Relaxed structures: P63mc GaN(11-20) on Fd-3m MgAl2O4(111)

2 cells of GaN(11-20) on 2 of MgAl2O4(111), with [1-100] along [1-10]; the film is strained by +3.4% and −4.8% in the plane and +0.3% along its normal. The learned potential PET-MAD placed the film on the substrate, for up to three pairs of terminations. DFT then relaxed up to 6 Å on each side of the interface, with the rest of the substrate held and the rest of the film rigid, and the same atoms of each slab alone.

The strained slab of P63mc GaN(11-20) alone (48 Ga and 48 N atoms), relaxed in r2SCAN+rVV10:
96
Lattice="-2.8502 4.9368 0 -8.5507 -4.9368 0 0 0 30.72" pbc="T T F"
N -6.835 -3.081 6.586
N -2.559 -0.613 6.586
N -5.654 -0.19 6.585
N -1.378 2.279 6.585
Ga -5.366 -2.012 6.802
Ga -8.269 -1.921 6.802
Ga -3.993 0.547 6.802
Ga -1.091 0.457 6.802
Ga -6.617 0.366 8.14
Ga -9.685 0.743 8.141
Ga -2.342 2.835 8.14
Ga -5.409 3.211 8.141
N -8.277 -0.593 8.186
N -4.002 1.875 8.186
N -7.071 2.253 8.186
N -2.795 4.722 8.186
N -6.856 -3.077 9.777
Ga -5.192 -2.112 9.797
Ga -8.268 -1.72 9.798
N -2.581 -0.608 9.777
N -5.66 -0.212 9.777
Ga -0.916 0.356 9.797
Ga -3.993 0.748 9.798
N -1.385 2.257 9.777
N -8.283 -0.597 11.375
Ga -6.611 0.353 11.367
Ga -9.693 0.755 11.368
N -4.008 1.872 11.375
N -7.076 2.25 11.374
Ga -2.336 2.821 11.367
Ga -5.418 3.223 11.368
N -2.8 4.718 11.374
N -6.857 -3.07 12.962
Ga -5.185 -2.115 12.962
Ga -8.268 -1.714 12.962
N -2.582 -0.601 12.962
N -5.655 -0.216 12.961
Ga -0.91 0.354 12.962
Ga -3.992 0.754 12.962
N -1.379 2.252 12.961
N -8.282 -0.602 14.559
Ga -6.61 0.354 14.558
Ga -9.693 0.755 14.559
N -4.007 1.867 14.559
N -7.08 2.252 14.558
Ga -2.335 2.822 14.558
Ga -5.418 3.223 14.559
N -2.805 4.721 14.558
N -6.857 -3.07 16.155
Ga -5.185 -2.115 16.154
Ga -8.268 -1.714 16.155
N -2.582 -0.601 16.155
N -5.655 -0.216 16.154
Ga -0.91 0.354 16.154
Ga -3.992 0.754 16.155
N -1.379 2.252 16.154
N -8.282 -0.602 17.752
Ga -6.61 0.354 17.751
Ga -9.693 0.755 17.752
N -4.007 1.867 17.752
N -7.08 2.252 17.75
Ga -2.335 2.822 17.751
Ga -5.418 3.223 17.752
N -2.805 4.721 17.75
N -6.857 -3.07 19.348
Ga -5.185 -2.115 19.347
Ga -8.268 -1.714 19.348
N -2.582 -0.601 19.348
N -5.655 -0.216 19.347
Ga -0.91 0.354 19.347
Ga -3.992 0.755 19.348
N -1.379 2.252 19.347
N -8.282 -0.612 20.947
Ga -6.62 0.356 20.916
Ga -9.694 0.744 20.917
N -4.007 1.856 20.947
N -7.089 2.256 20.946
Ga -2.344 2.825 20.916
Ga -5.418 3.212 20.917
N -2.813 4.725 20.946
N -6.854 -3.069 22.534
N -2.578 -0.6 22.534
N -5.65 -0.214 22.533
N -1.375 2.254 22.533
Ga -5.197 -2.103 22.576
Ga -8.261 -1.73 22.579
Ga -0.921 0.365 22.576
Ga -3.986 0.739 22.579
Ga -9.691 0.533 23.903
Ga -6.8 0.465 23.901
Ga -2.524 2.933 23.901
Ga -5.415 3.002 23.903
N -8.255 -0.619 24.14
N -3.979 1.849 24.14
N -7.081 2.283 24.139
N -2.806 4.752 24.139
